Relaxed crystal structures

NaTlO2 (R-3m), relaxed in HSE06:
{"group": "R-3m", "cell": {"a": 3.354, "c": 16.485}, "sites": [["Na", "3a", 0, 0, 0], ["Tl", "3b", 0, 0, 0.5], ["O", "6c", 0, 0, 0.2404]]}

TlLaO2 (R-3m), relaxed in HSE06:
{"group": "R-3m", "cell": {"a": 3.728, "c": 19.32}, "sites": [["Tl", "3a", 0, 0, 0], ["La", "3b", 0, 0, 0.5], ["O", "6c", 0, 0, 0.2265]]}

TlAsO3 (R-3), relaxed in HSE06:
{"group": "R-3", "cell": {"a": 4.871, "c": 26.664}, "sites": [["Tl", "6c", 0, 0, 0.1012], ["As", "6c", 0, 0, 0.3333], ["O", "18f", 0.3827, 0, 0.0384]]}

Tl2TiO3 (Cmcm), relaxed in r2SCAN:
{"group": "Cmcm", "cell": {"a": 9.856, "b": 12.744, "c": 3.831}, "sites": [["Tl", "8g", 0.1903, 0.3695, 0.25], ["Ti", "4c", 0, 0.0978, 0.25], ["O", "4c", 0, 0.9398, 0.25], ["O", "8g", 0.1517, 0.1763, 0.25]]}

Tl2SrO2 (P-3m1), relaxed in HSE06:
{"group": "P-3m1", "cell": {"a": 3.615, "c": 9.606}, "sites": [["Sr", "1a", 0, 0, 0], ["O", "2d", "1/3", "2/3", 0.1487], ["Tl", "2d", "2/3", "1/3", 0.3081]]}

NaTaO2 (P-6m2), relaxed in r2SCAN:
{"group": "P-6m2", "cell": {"a": 2.938, "c": 5.824}, "sites": [["Ta", "1a", 0, 0, 0], ["O", "2h", "1/3", "2/3", 0.2256], ["Na", "1f", "2/3", "1/3", 0.5]]}

TlAsO3 (Pma2), relaxed in HSE06:
{"group": "Pma2", "cell": {"a": 5.23, "b": 6.41, "c": 5.689}, "sites": [["Tl", "2c", 0.25, 0.71, 0.99], ["As", "2c", 0.25, 0.1592, 0.5254], ["O", "2a", 0, 0, 0.6331], ["O", "2c", 0.25, 0.1751, 0.2388], ["O", "2c", 0.25, 0.3609, 0.6998]]}

TlAsO3 (P-31m), relaxed in HSE06:
{"group": "P-31m", "cell": {"a": 4.871, "c": 10.327}, "sites": [["Tl", "2e", 0, 0, 0.2614], ["As", "2c", "1/3", "2/3", 0], ["O", "6k", 0.3827, 0, 0.0993]]}
